Relaxed point defects in MgCdZn2Se4 (I-4)

Each is one defect in a periodic cell, named by the atoms that it adds and removes. Nearby atoms may have rearranged, and its site needn't be the most stable one. Unless it was free, the lattice is the bulk crystal's, which may come from another functional.

One Se vacancy (Cd6Mg6Se23Zn12, charge +2), relaxed in r2SCAN:
47
Lattice="2.9375 -8.8126 -5.7987 2.9375 8.8126 -5.7987 8.8126 -2.9375 5.7987" pbc="T T T"
Cd 5.877 -2.98 -8.756
Se 7.415 -1.372 -7.254
Se 4.337 1.357 -7.259
Se 4.389 -4.522 -7.219
Zn 5.534 -0.396 -6.201
Zn 5.835 -5.888 -5.786
Mg 8.789 -2.95 -5.747
Mg 2.958 2.927 -5.749
Se 4.514 -7.401 -4.401
Se 7.212 -4.415 -4.378
Se 13.105 -4.388 -4.39
Se 4.496 -1.504 -4.379
Se 10.429 -1.509 -4.429
Se 4.61 4.344 -4.417
Zn 5.872 -2.961 -2.968
Zn 5.866 -8.785 -2.947
Cd 2.953 -5.894 -2.943
Cd 8.846 -5.908 -2.912
Zn 11.735 -2.983 -2.949
Cd 2.875 0.018 -2.922
Cd 9.161 -0.34 -2.531
Zn 5.568 3.299 -2.525
Se 4.409 -4.254 -1.453
Se 10.328 -10.14 -1.409
Se 7.301 -7.499 -1.418
Se 10.301 -4.273 -1.421
Se 1.445 -1.604 -1.414
Se 7.256 -1.639 -1.406
Se 4.414 1.565 -1.406
Se 10.356 1.623 -1.381
Se 7.359 4.317 -1.372
Mg 6.247 -5.521 -0.343
Zn 8.855 -8.788 -0.009
Mg 11.72 -5.899 -0.017
Zn 2.977 -2.876 0.002
Zn 8.822 -2.947 0.038
Mg 5.892 0.018 0.013
Zn 8.807 2.905 0.057
Se 10.157 -7.314 1.418
Se 4.288 -1.402 1.41
Se 10.138 -1.407 1.407
Se 7.482 1.41 1.425
Se 7.496 -4.412 1.498
Zn 8.865 -5.899 2.901
Cd 5.865 -2.863 2.904
Zn 8.823 0.007 2.926
Mg 8.802 -2.951 5.774

One Se vacancy (Cd6Mg6Se23Zn12, charge -2), relaxed in r2SCAN:
47
Lattice="2.9375 -8.8126 -5.7987 2.9375 8.8126 -5.7987 8.8126 -2.9375 5.7987" pbc="T T T"
Mg 5.892 -0.013 -11.567
Cd 5.901 2.947 -8.651
Cd 5.975 -2.859 -8.603
Zn 8.804 -0.047 -8.617
Se 4.402 -4.54 -7.218
Se 4.347 1.35 -7.236
Se 7.334 -1.208 -7.047
Mg 8.861 -2.965 -5.894
Zn 5.915 -5.893 -5.787
Zn 11.726 -0.076 -5.78
Mg 2.968 3.004 -5.82
Zn 5.929 5.832 -5.744
Mg 8.899 2.768 -5.552
Zn 5.594 0.414 -5.223
Se 4.557 -7.389 -4.356
Se 7.244 -4.372 -4.384
Se 13.113 -4.389 -4.364
Se 10.333 -1.497 -4.388
Se 4.473 -1.659 -4.307
Se 4.58 4.36 -4.325
Cd 8.6 0.764 -3.599
Zn 5.684 2.18 -3.559
Zn 11.727 -2.893 -2.958
Cd 8.848 -5.881 -2.927
Cd 2.942 -0.066 -2.852
Zn 11.712 2.93 -2.87
Zn 5.94 -2.962 -2.787
Cd 8.789 5.785 -2.828
Se 7.417 -1.433 -1.594
Se 7.239 4.136 -1.521
Se 10.353 -10.179 -1.42
Se 7.366 -7.465 -1.431
Se 10.332 -4.27 -1.427
Se 1.445 -1.644 -1.362
Se 4.451 1.543 -1.401
Se 10.292 1.577 -1.428
Se 4.54 -4.395 -1.277
Zn 8.812 -2.804 -0.101
Zn 8.818 2.97 -0.063
Mg 11.718 -5.917 -0.014
Mg 5.93 -0.05 -0.035
Se 10.144 -7.335 1.433
Se 7.554 -4.351 1.396
Se 10.227 -1.439 1.417
Se 7.502 1.412 1.411
Se 4.322 -1.433 1.451
Zn 8.857 -0.02 2.88

One Se vacancy (Cd6Mg6Se23Zn12, charge -1, atomic moments summing to 0.5 μB), relaxed in r2SCAN:
47
Lattice="2.9375 -8.8126 -5.7987 2.9375 8.8126 -5.7987 8.8126 -2.9375 5.7987" pbc="T T T"
Mg 5.888 -0.013 -11.574
Cd 5.961 -2.875 -8.622
Zn 8.8 -0.032 -8.633
Se 4.406 -4.535 -7.216
Se 4.39 1.369 -7.178
Se 7.332 -1.2 -7.05
Mg 8.858 -2.961 -5.879
Zn 5.931 -5.898 -5.819
Mg 2.96 -2.935 -5.8
Zn 11.756 -0.054 -5.763
Zn 5.907 5.807 -5.75
Mg 8.875 2.79 -5.596
Zn 5.84 0.373 -5.317
Se 4.568 -7.389 -4.376
Se 7.243 -4.378 -4.392
Se 13.094 -4.373 -4.362
Se 10.334 -1.466 -4.364
Se 4.559 4.303 -4.354
Se 4.539 -1.559 -4.317
Zn 5.855 2.283 -3.466
Cd 8.481 0.515 -3.422
Cd 2.974 -5.871 -2.872
Cd 8.831 -5.878 -2.9
Zn 11.736 -2.883 -2.899
Cd 2.909 -0.062 -2.862
Zn 11.731 2.936 -2.895
Zn 5.928 -2.963 -2.821
Cd 8.782 5.806 -2.829
Se 7.397 -1.451 -1.57
Se 7.216 4.134 -1.554
Se 4.478 1.535 -1.463
Se 10.236 1.588 -1.503
Se 10.341 -10.172 -1.416
Se 7.34 -7.475 -1.395
Se 10.33 -4.269 -1.412
Se 1.435 -1.655 -1.365
Se 4.534 -4.384 -1.296
Zn 8.811 -2.842 -0.078
Mg 11.711 0.061 -0.058
Zn 8.794 2.982 -0.066
Mg 5.9 -0.048 -0.017
Se 10.179 -7.312 1.425
Se 7.51 -4.381 1.401
Se 10.185 -1.434 1.418
Se 7.479 1.427 1.41
Se 4.291 -1.449 1.452
Zn 8.834 0.004 2.888

One Mg vacancy (Cd6Mg5Se24Zn12, charge -2), relaxed in r2SCAN:
47
Lattice="2.9375 -8.8126 -5.7987 2.9375 8.8126 -5.7987 8.8126 -2.9375 5.7987" pbc="T T T"
Cd 5.794 -2.874 -8.776
Se 4.389 -4.519 -7.222
Se 7.375 -1.341 -7.235
Se 4.367 1.343 -7.234
Mg 2.942 -2.963 -5.792
Mg 8.819 -2.933 -5.825
Zn 5.863 -0.009 -5.819
Zn 5.825 -5.929 -5.744
Se 4.476 -7.477 -4.5
Se 13.15 -4.286 -4.479
Se 7.223 -4.366 -4.39
Se 4.514 -1.494 -4.365
Se 10.408 -1.511 -4.39
Se 7.217 1.5 -4.385
Se 4.53 4.374 -4.392
Zn 5.825 -8.747 -2.977
Cd 3.013 -5.963 -3.002
Zn 11.8 -3.02 -2.96
Cd 8.81 -5.883 -2.888
Zn 5.865 -2.949 -2.899
Cd 8.837 -0.003 -2.895
Zn 5.863 2.95 -2.902
Cd 2.849 -0.066 -2.806
Se 7.295 -7.479 -1.418
Se 4.435 -4.308 -1.434
Se 10.322 -4.283 -1.406
Se 7.307 -1.598 -1.41
Se 4.441 1.59 -1.425
Se 10.319 1.599 -1.412
Se 7.322 4.274 -1.424
Se 10.406 -10.212 -1.323
Se 1.343 -1.544 -1.322
Zn 8.872 -8.86 -0.072
Zn 2.888 -2.9 -0.086
Mg 5.887 -5.866 0.004
Zn 8.817 -2.946 0.036
Mg 5.848 -0.007 0.013
Mg 11.748 -0.01 0
Zn 8.857 2.984 0.077
Se 10.157 -7.323 1.42
Se 7.47 -4.449 1.44
Se 4.282 -1.464 1.423
Se 10.153 -1.426 1.438
Se 7.459 1.424 1.418
Zn 8.906 -5.844 2.946
Cd 5.947 -2.854 2.976
Zn 8.738 -0.03 2.972

One Mg vacancy (Cd6Mg5Se24Zn12, charge -1, atomic moments summing to 0.7 μB), relaxed in r2SCAN:
47
Lattice="2.9375 -8.8126 -5.7987 2.9375 8.8126 -5.7987 8.8126 -2.9375 5.7987" pbc="T T T"
Cd 5.797 -2.855 -8.786
Se 4.4 -4.511 -7.227
Se 7.373 -1.333 -7.243
Se 4.373 1.336 -7.244
Mg 2.943 -2.957 -5.792
Mg 8.807 -2.933 -5.824
Zn 5.859 -0.007 -5.818
Zn 11.774 -0.033 -5.801
Mg 8.817 2.942 -5.787
Zn 5.833 -5.926 -5.743
Se 4.467 -7.488 -4.532
Se 13.161 -4.258 -4.516
Se 7.217 -4.369 -4.386
Se 4.52 -1.498 -4.364
Se 10.401 -1.519 -4.38
Se 7.211 1.499 -4.386
Se 4.52 4.373 -4.383
Zn 5.815 -8.74 -2.966
Cd 3.02 -5.976 -2.994
Zn 11.807 -3.025 -2.954
Cd 8.811 -5.872 -2.888
Zn 5.865 -2.95 -2.893
Cd 8.819 -0.002 -2.891
Zn 5.862 2.942 -2.899
Cd 2.874 -0.046 -2.826
Se 10.352 -10.171 -1.369
Se 7.303 -7.483 -1.421
Se 4.424 -4.305 -1.433
Se 10.328 -4.282 -1.41
Se 7.303 -1.602 -1.407
Se 4.443 1.593 -1.418
Se 10.311 1.597 -1.411
Se 7.312 4.266 -1.418
Se 1.38 -1.567 -1.343
Zn 2.904 -2.924 -0.024
Zn 8.821 -2.94 0.023
Mg 5.861 -0.002 0.013
Mg 11.755 -0.011 -0.014
Zn 8.862 2.984 0.077
Se 10.164 -7.323 1.434
Se 7.479 -4.455 1.431
Se 4.28 -1.45 1.434
Se 10.16 -1.427 1.43
Se 7.47 1.427 1.433
Zn 8.875 -5.856 2.955
Cd 5.924 -2.912 2.957
Zn 8.791 -0.02 2.959

One Cd vacancy (Cd5Mg6Se24Zn12, charge -2), relaxed in r2SCAN:
47
Lattice="2.9375 -8.8126 -5.7987 2.9375 8.8126 -5.7987 8.8126 -2.9375 5.7987" pbc="T T T"
Cd 5.881 -2.935 -8.696
Se 4.481 1.432 -7.328
Se 4.377 -4.526 -7.207
Se 7.389 -1.334 -7.219
Zn 5.784 0.045 -5.867
Mg 3.013 2.879 -5.879
Mg 8.81 -2.927 -5.798
Mg 3.001 -8.744 -5.731
Zn 5.822 -5.951 -5.735
Se 7.22 -4.367 -4.391
Se 13.094 -4.356 -4.377
Se 4.536 -1.512 -4.39
Se 10.426 -1.517 -4.388
Se 7.216 1.503 -4.399
Se 4.533 4.373 -4.398
Se 4.448 -7.27 -4.281
Zn 5.813 -8.747 -2.981
Cd 8.788 -5.863 -2.873
Cd 2.935 -0.032 -2.896
Cd 8.828 0.004 -2.92
Zn 5.869 2.931 -2.922
Zn 5.809 -2.998 -2.845
Zn 11.81 -2.882 -2.812
Se 4.33 -4.364 -1.544
Se 10.319 -10.143 -1.406
Se 7.293 -7.477 -1.414
Se 10.333 -4.295 -1.394
Se 1.409 -1.585 -1.402
Se 7.313 -1.598 -1.428
Se 4.443 1.59 -1.418
Se 10.328 1.597 -1.417
Se 7.313 4.278 -1.421
Mg 5.8 -5.815 -0.094
Zn 3.014 -2.99 -0.083
Zn 8.81 -2.948 0.009
Mg 5.876 -0.011 -0.004
Zn 8.835 2.935 0.008
Zn 8.861 -8.711 0.065
Mg 11.693 -5.946 0.085
Se 7.451 -4.462 1.404
Se 4.274 -1.435 1.407
Se 10.175 -1.423 1.406
Se 7.462 1.436 1.426
Se 10.242 -7.411 1.533
Zn 8.878 -5.93 2.828
Cd 5.894 -2.919 2.894
Zn 8.826 0 2.913

One Zn vacancy (Cd6Mg6Se24Zn11, charge -2), loosely relaxed in r2SCAN:
47
Lattice="2.9375 -8.8126 -5.7987 2.9375 8.8126 -5.7987 8.8126 -2.9375 5.7987" pbc="T T T"
Cd 5.95 -3.034 -8.775
Zn 8.825 -0.048 -8.705
Cd 5.863 2.945 -8.656
Se 4.375 -4.535 -7.199
Se 7.395 -1.393 -7.231
Se 4.368 1.332 -7.193
Zn 5.91 -5.969 -5.822
Mg 8.877 -3.01 -5.847
Mg 2.953 -2.93 -5.797
Mg 14.682 -2.943 -5.793
Zn 5.982 0.015 -5.78
Zn 11.748 -0.017 -5.802
Mg 8.749 2.881 -5.767
Mg 2.974 3.003 -5.77
Zn 5.776 5.845 -5.766
Se 7.209 -4.371 -4.387
Se 13.113 -4.376 -4.35
Se 4.531 -1.492 -4.385
Se 10.406 -1.515 -4.377
Se 7.151 1.543 -4.364
Se 4.6 4.308 -4.368
Se 4.509 -7.39 -4.346
Cd 8.75 0.066 -2.986
Cd 8.815 -5.878 -2.928
Zn 5.876 -2.93 -2.904
Zn 11.766 -2.931 -2.889
Zn 11.718 2.952 -2.899
Cd 3.016 0.079 -2.825
Cd 8.732 5.811 -2.823
Se 7.261 4.198 -1.458
Se 10.32 -10.161 -1.431
Se 7.311 -7.471 -1.425
Se 4.443 -4.261 -1.412
Se 10.306 -4.281 -1.411
Se 1.426 -1.564 -1.449
Se 7.305 -1.57 -1.422
Se 10.306 1.593 -1.426
Se 4.49 1.67 -1.441
Zn 8.788 -2.917 0.008
Mg 5.813 0.052 -0.041
Zn 8.786 3.026 -0.043
Se 10.151 -7.303 1.414
Se 7.442 -4.437 1.403
Se 4.291 -1.447 1.397
Se 10.167 -1.432 1.413
Se 7.481 1.432 1.404
Zn 8.828 0.014 2.892

One Zn vacancy (Cd6Mg6Se24Zn11, charge -1, atomic moments summing to 0.7 μB), relaxed in r2SCAN:
47
Lattice="2.9375 -8.8126 -5.7987 2.9375 8.8126 -5.7987 8.8126 -2.9375 5.7987" pbc="T T T"
Mg 5.873 -0.002 -11.583
Cd 5.938 -3.029 -8.707
Zn 8.823 -0.036 -8.703
Cd 5.867 2.947 -8.675
Se 4.372 -4.546 -7.194
Se 7.408 -1.386 -7.215
Se 4.374 1.321 -7.214
Zn 5.914 -5.968 -5.811
Mg 8.887 -3.02 -5.831
Mg 2.944 -2.93 -5.797
Zn 5.933 -0.008 -5.79
Zn 11.752 -0.012 -5.792
Mg 2.942 2.933 -5.798
Mg 8.777 2.923 -5.791
Zn 5.859 5.873 -5.795
Se 7.211 -4.374 -4.388
Se 4.521 -1.491 -4.383
Se 10.394 -1.499 -4.366
Se 7.149 1.552 -4.411
Se 4.58 4.333 -4.434
Se 4.518 -7.391 -4.35
Se 13.119 -4.394 -4.349
Cd 8.806 -5.882 -2.918
Zn 5.887 -2.918 -2.918
Zn 11.755 -2.943 -2.894
Cd 8.744 0.069 -2.939
Zn 11.725 2.949 -2.899
Cd 3.007 0.069 -2.818
Cd 8.742 5.821 -2.817
Se 4.489 1.685 -1.464
Se 7.259 4.189 -1.476
Se 10.319 -10.16 -1.42
Se 7.307 -7.479 -1.414
Se 4.454 -4.258 -1.434
Se 10.305 -4.281 -1.415
Se 1.428 -1.582 -1.427
Se 7.301 -1.569 -1.418
Se 10.304 1.607 -1.413
Zn 8.79 -2.928 0.006
Mg 5.821 0.067 -0.045
Zn 8.771 3.019 -0.025
Se 10.15 -7.3 1.418
Se 7.447 -4.431 1.416
Se 4.302 -1.433 1.403
Se 10.155 -1.449 1.424
Se 7.478 1.433 1.409
Zn 8.82 0.007 2.897

One interstitial Se atom (Cd6Mg6Se25Zn12, charge -2), loosely relaxed in r2SCAN:
49
Lattice="2.9375 -8.8126 -5.7987 2.9375 8.8126 -5.7987 8.8126 -2.9375 5.7987" pbc="T T T"
Cd 5.949 -2.871 -8.677
Zn 8.796 0.509 -8.171
Se 4.356 1.348 -7.324
Se 4.504 -4.511 -7.192
Se 7.406 -1.259 -7.15
Zn 5.686 5.533 -6.096
Mg 2.993 -2.891 -5.866
Zn 5.961 -5.887 -5.752
Mg 8.839 -2.927 -5.785
Zn 5.876 0.116 -5.798
Mg 3.155 8.622 -5.742
Se 10.446 -1.41 -4.505
Se 4.732 -7.544 -4.383
Se 13.131 -4.382 -4.393
Se 4.57 -1.452 -4.422
Se 7.159 1.679 -4.378
Se 4.438 4.269 -4.354
Se 7.295 -4.391 -4.348
Cd 2.799 -6.106 -3.355
Zn 11.699 -2.922 -2.991
Cd 8.765 0.039 -3.025
Zn 5.854 -2.965 -2.915
Cd 3.01 -0.001 -2.85
Cd 8.688 -6.118 -2.771
Zn 5.823 2.876 -2.773
Se 8.113 -8.988 -2.75
Cd 8.99 6.039 -2.561
Se 4.171 -4.43 -1.914
Se 10.312 -4.306 -1.509
Se 1.456 -1.694 -1.525
Se 7.345 -1.582 -1.472
Se 10.358 1.58 -1.53
Se 7.339 4.277 -1.374
Se 10.76 -10.172 -1.159
Se 4.528 1.453 -1.237
Se 6.863 -6.682 -0.866
Zn 8.558 -8.54 -0.338
Mg 11.729 -0.024 -0.078
Zn 8.852 -2.946 -0.038
Zn 8.885 2.882 -0.032
Mg 5.453 -4.932 0.305
Mg 5.873 -0.274 0.34
Se 4.602 -2.481 0.896
Se 10.109 -7.304 1.173
Se 10.252 -1.465 1.391
Se 7.635 1.423 1.404
Se 7.603 -4.243 1.606
Zn 8.859 -5.928 2.742
Zn 8.93 -0.041 2.925

One interstitial Se atom (Cd6Mg6Se25Zn12, charge -1, atomic moments summing to 0.7 μB), loosely relaxed in r2SCAN:
49
Lattice="2.9375 -8.8126 -5.7987 2.9375 8.8126 -5.7987 8.8126 -2.9375 5.7987" pbc="T T T"
Cd 5.904 -2.875 -8.665
Zn 8.705 0.4 -8.279
Se 4.344 1.376 -7.265
Se 4.456 -4.492 -7.168
Se 7.336 -1.256 -7.131
Zn 5.672 5.588 -6.037
Zn 5.951 -5.856 -5.762
Mg 2.972 -2.882 -5.802
Mg 8.827 -2.894 -5.808
Zn 5.828 0.106 -5.756
Mg 3.07 8.7 -5.722
Se 10.456 -1.433 -4.501
Se 4.667 -7.474 -4.405
Se 13.109 -4.363 -4.375
Se 7.272 -4.337 -4.37
Se 4.54 -1.44 -4.358
Se 7.2 1.655 -4.396
Se 4.456 4.308 -4.334
Cd 2.814 -6.052 -3.231
Se 7.884 -9.311 -3.038
Zn 11.722 -2.896 -2.957
Cd 8.826 0.054 -3.021
Zn 5.893 -2.912 -2.892
Cd 8.768 -5.935 -2.837
Cd 2.972 0.026 -2.821
Zn 5.853 2.9 -2.814
Cd 9.03 5.871 -2.608
Se 4.266 -4.419 -1.813
Se 10.341 -4.249 -1.452
Se 1.426 -1.644 -1.463
Se 7.386 -1.528 -1.474
Se 10.334 1.606 -1.467
Se 7.318 4.277 -1.373
Se 4.515 1.513 -1.274
Se 10.616 -10.127 -1.208
Se 7.082 -6.919 -1.042
Zn 8.691 -8.715 -0.333
Zn 8.859 -2.884 -0.023
Mg 11.714 0.001 -0.027
Zn 8.847 2.917 0.009
Mg 5.617 -5.202 0.238
Mg 5.872 -0.173 0.251
Se 4.767 -2.513 0.717
Se 10.129 -7.32 1.247
Se 10.209 -1.418 1.448
Se 7.557 1.463 1.459
Se 7.648 -4.332 1.553
Zn 8.889 -5.954 2.816
Zn 8.892 0.024 2.945

One interstitial Mg atom (Cd6Mg7Se24Zn12, charge +2), loosely relaxed in r2SCAN:
49
Lattice="2.9375 -8.8126 -5.7987 2.9375 8.8126 -5.7987 8.8126 -2.9375 5.7987" pbc="T T T"
Cd 5.874 -2.947 -8.696
Zn 8.663 0.013 -8.707
Cd 5.884 2.938 -8.663
Se 4.367 -4.519 -7.203
Se 7.361 -1.342 -7.213
Se 4.378 1.358 -7.208
Zn 5.828 5.804 -5.891
Zn 5.867 -5.884 -5.821
Mg 2.943 -2.936 -5.78
Mg 8.796 -2.923 -5.806
Zn 5.857 0.009 -5.806
Mg 2.958 2.95 -5.795
Mg 8.779 2.976 -5.763
Mg 2.951 8.745 -5.744
Zn 11.764 -0.003 -5.603
Se 4.505 -7.36 -4.408
Se 7.174 -4.35 -4.428
Se 13.065 -4.38 -4.354
Se 4.532 -1.495 -4.396
Se 10.396 -1.535 -4.361
Se 7.222 1.498 -4.397
Se 4.551 4.397 -4.386
Mg 8.812 -8.817 -2.908
Cd 8.807 -5.636 -2.898
Zn 5.863 -2.915 -2.937
Zn 11.766 -2.915 -2.866
Cd 2.93 -0.012 -2.939
Cd 8.815 0.008 -2.905
Zn 5.859 2.911 -2.944
Zn 11.757 2.928 -2.857
Cd 8.812 5.645 -2.891
Se 7.335 -1.632 -1.46
Se 4.396 1.616 -1.472
Se 10.3 -10.166 -1.415
Se 7.336 -7.464 -1.415
Se 4.476 -4.265 -1.427
Se 10.354 -4.251 -1.374
Se 1.442 -1.574 -1.413
Se 10.307 1.592 -1.401
Se 7.251 4.226 -1.384
Mg 5.865 -0.004 -0.237
Zn 8.821 -2.919 -0.002
Zn 8.867 2.994 -0.048
Se 7.522 -4.477 1.395
Se 4.339 -1.405 1.439
Se 10.165 -1.432 1.393
Se 7.392 1.399 1.439
Se 10.179 -7.288 1.463
Zn 8.958 0.003 2.884

One interstitial Cd atom (Cd7Mg6Se24Zn12, charge +2), relaxed in r2SCAN:
49
Lattice="2.9375 -8.8126 -5.7987 2.9375 8.8126 -5.7987 8.8126 -2.9375 5.7987" pbc="T T T"
Mg 5.877 -0.009 -11.581
Cd 5.892 -2.919 -8.729
Cd 5.85 2.94 -8.7
Se 7.336 -1.29 -7.253
Se 4.375 -4.491 -7.238
Se 4.361 1.351 -7.217
Zn 5.745 -5.873 -5.81
Mg 2.946 -2.952 -5.777
Mg 8.815 -2.748 -5.835
Zn 5.854 0.032 -5.816
Zn 11.755 0.031 -5.753
Mg 8.805 2.939 -5.791
Zn 5.866 5.845 -5.817
Cd 8.813 -5.877 -5.663
Se 4.52 -7.371 -4.378
Se 13.088 -4.358 -4.371
Se 7.202 -4.314 -4.366
Se 4.568 -1.522 -4.395
Se 10.434 -1.489 -4.366
Se 7.225 1.487 -4.398
Se 4.511 4.375 -4.406
Cd 2.803 -0.162 -3.042
Zn 5.874 2.938 -3.032
Zn 5.856 -8.792 -2.908
Zn 11.767 -2.921 -2.9
Cd 8.822 0.007 -2.917
Zn 11.763 2.927 -2.881
Zn 5.774 -2.847 -2.767
Cd 8.823 -5.863 -2.626
Se 4.386 1.52 -1.5
Se 7.356 4.356 -1.495
Se 10.313 -10.146 -1.364
Se 7.278 -7.504 -1.385
Se 4.43 -4.302 -1.409
Se 10.376 -4.242 -1.369
Se 1.417 -1.608 -1.39
Se 7.366 -1.628 -1.43
Se 10.326 1.579 -1.435
Zn 8.817 -2.967 0.029
Mg 5.862 -0.167 -0.031
Mg 11.749 -0.005 -0.014
Zn 8.945 2.942 -0.014
Se 10.16 -7.286 1.425
Se 7.486 -4.471 1.419
Se 4.229 -1.446 1.417
Se 10.139 -1.418 1.411
Se 7.49 1.372 1.441
Cd 6.014 -2.794 2.76
Zn 8.911 -0.123 3.039

One interstitial Cd atom (Cd7Mg6Se24Zn12, charge +1, atomic moments summing to 0.6 μB), relaxed in r2SCAN:
49
Lattice="2.9375 -8.8126 -5.7987 2.9375 8.8126 -5.7987 8.8126 -2.9375 5.7987" pbc="T T T"
Mg 5.883 -0.012 -11.57
Cd 5.875 -2.926 -8.706
Se 4.396 -4.517 -7.207
Se 7.351 -1.297 -7.245
Se 4.362 1.349 -7.232
Zn 5.813 -5.858 -5.776
Mg 2.944 -2.955 -5.791
Mg 8.801 -2.807 -5.819
Zn 5.848 0.02 -5.813
Zn 11.758 0.022 -5.766
Zn 5.854 5.869 -5.786
Cd 8.821 -5.869 -5.633
Se 4.533 -7.369 -4.372
Se 13.085 -4.368 -4.376
Se 4.539 -1.513 -4.407
Se 10.421 -1.492 -4.376
Se 7.226 1.488 -4.407
Se 4.502 4.373 -4.395
Se 7.106 -4.221 -4.314
Cd 2.81 -0.146 -3.043
Zn 5.875 2.933 -3.008
Zn 5.873 -8.786 -2.896
Cd 2.93 -5.865 -2.899
Zn 11.751 -2.934 -2.907
Cd 8.802 -0.009 -2.909
Zn 11.755 2.932 -2.885
Cd 8.83 -5.874 -2.763
Zn 5.747 -2.834 -2.775
Se 4.362 1.507 -1.537
Se 7.387 4.374 -1.541
Se 10.329 -10.158 -1.355
Se 7.302 -7.48 -1.394
Se 4.411 -4.283 -1.376
Se 10.353 -4.269 -1.399
Se 1.41 -1.61 -1.393
Se 7.327 -1.603 -1.407
Se 10.317 1.579 -1.441
Mg 5.875 -5.865 0.005
Zn 8.82 -2.961 0.001
Mg 5.872 -0.092 -0.007
Mg 11.745 -0.01 -0.015
Zn 8.897 2.92 -0.001
Se 10.161 -7.291 1.427
Se 7.5 -4.462 1.402
Se 4.244 -1.415 1.412
Se 10.149 -1.442 1.39
Se 7.6 1.28 1.482
Cd 6.01 -2.802 2.764
Zn 8.935 -0.133 3.027

One interstitial Zn atom (Cd6Mg6Se24Zn13, charge +2), relaxed in r2SCAN:
49
Lattice="2.9375 -8.8126 -5.7987 2.9375 8.8126 -5.7987 8.8126 -2.9375 5.7987" pbc="T T T"
Cd 5.919 -2.915 -8.658
Zn 8.809 0.012 -8.683
Se 4.408 -4.491 -7.177
Se 7.412 -1.321 -7.19
Se 4.422 1.351 -7.229
Mg 2.954 -8.78 -5.754
Zn 5.868 -5.856 -5.76
Mg 2.95 -2.932 -5.774
Mg 8.848 -2.919 -5.814
Zn 5.914 0.024 -5.819
Mg 3.116 2.934 -5.762
Se 4.563 -7.361 -4.361
Se 7.245 -4.331 -4.386
Se 4.539 -1.451 -4.393
Se 10.47 -1.522 -4.406
Se 7.21 1.551 -4.395
Se 13.136 -4.35 -4.336
Se 4.582 4.406 -4.337
Cd 8.843 0.012 -3.116
Zn 5.798 -2.969 -2.994
Cd 3.006 -5.849 -2.87
Zn 11.792 -2.909 -2.89
Zn 5.902 2.959 -2.88
Cd 8.711 -5.76 -2.775
Cd 3.033 -0.077 -2.762
Se 10.335 -10.155 -1.39
Se 7.331 -7.48 -1.404
Se 10.364 -4.266 -1.413
Se 4.496 -4.225 -1.394
Se 1.418 -1.598 -1.375
Se 7.352 -1.516 -1.361
Se 10.314 1.553 -1.356
Se 4.434 1.653 -1.409
Se 7.332 4.289 -1.413
Zn 8.825 0.031 -0.082
Zn 8.85 -8.793 0.005
Mg 5.897 -5.874 -0.013
Zn 8.837 -3.042 0.019
Zn 2.961 -2.934 0.026
Mg 5.739 0.037 0.046
Zn 8.839 3.079 0.033
Se 10.19 -7.317 1.438
Se 7.463 -4.444 1.443
Se 10.175 -1.409 1.434
Se 7.482 1.443 1.444
Se 4.266 -1.437 1.455
Zn 8.94 -5.789 2.807
Cd 5.884 -2.906 2.924
Zn 8.841 0.024 3.049

Se in place of one Mg atom (Cd6Mg5Se25Zn12, charge +2), relaxed in r2SCAN:
48
Lattice="2.9375 -8.8126 -5.7987 2.9375 8.8126 -5.7987 8.8126 -2.9375 5.7987" pbc="T T T"
Cd 5.949 -2.99 -8.657
Cd 5.778 2.975 -8.661
Zn 8.841 -0.117 -8.645
Se 4.344 -4.523 -7.232
Se 7.357 -1.35 -7.185
Se 4.371 1.326 -7.208
Zn 5.906 -5.833 -5.907
Mg 8.767 -2.979 -5.777
Zn 5.863 0.003 -5.763
Mg 8.794 2.928 -5.816
Zn 11.655 0.055 -5.731
Zn 5.942 5.796 -5.705
Se 4.517 -7.395 -4.386
Se 7.16 -4.419 -4.369
Se 13.083 -4.394 -4.372
Se 4.52 -1.518 -4.378
Se 10.378 -1.521 -4.398
Se 7.218 1.504 -4.386
Se 4.53 4.334 -4.383
Zn 11.664 2.916 -2.96
Cd 8.808 -5.871 -2.911
Zn 5.861 -2.936 -2.904
Zn 11.696 -2.857 -2.865
Cd 2.988 0.049 -2.941
Cd 8.784 -0.014 -2.904
Zn 5.889 2.914 -2.904
Cd 8.781 5.815 -2.93
Se 10.263 -10.081 -1.451
Se 7.291 -7.472 -1.458
Se 10.32 -4.287 -1.453
Se 4.419 -4.287 -1.445
Se 1.479 -1.648 -1.425
Se 7.294 -1.611 -1.431
Se 4.459 1.583 -1.408
Se 10.325 1.579 -1.436
Se 7.286 4.279 -1.412
Zn 8.809 -2.941 -0.05
Zn 8.773 2.879 -0.1
Mg 11.744 -5.848 -0.016
Mg 5.912 0 -0.007
Mg 11.739 -0.02 -0.006
Se 10.145 -7.282 1.396
Se 7.464 -4.431 1.379
Se 10.149 -1.466 1.398
Se 4.3 -1.429 1.411
Se 7.489 1.451 1.425
Zn 8.887 0.022 2.827
Se 8.811 -2.952 5.778
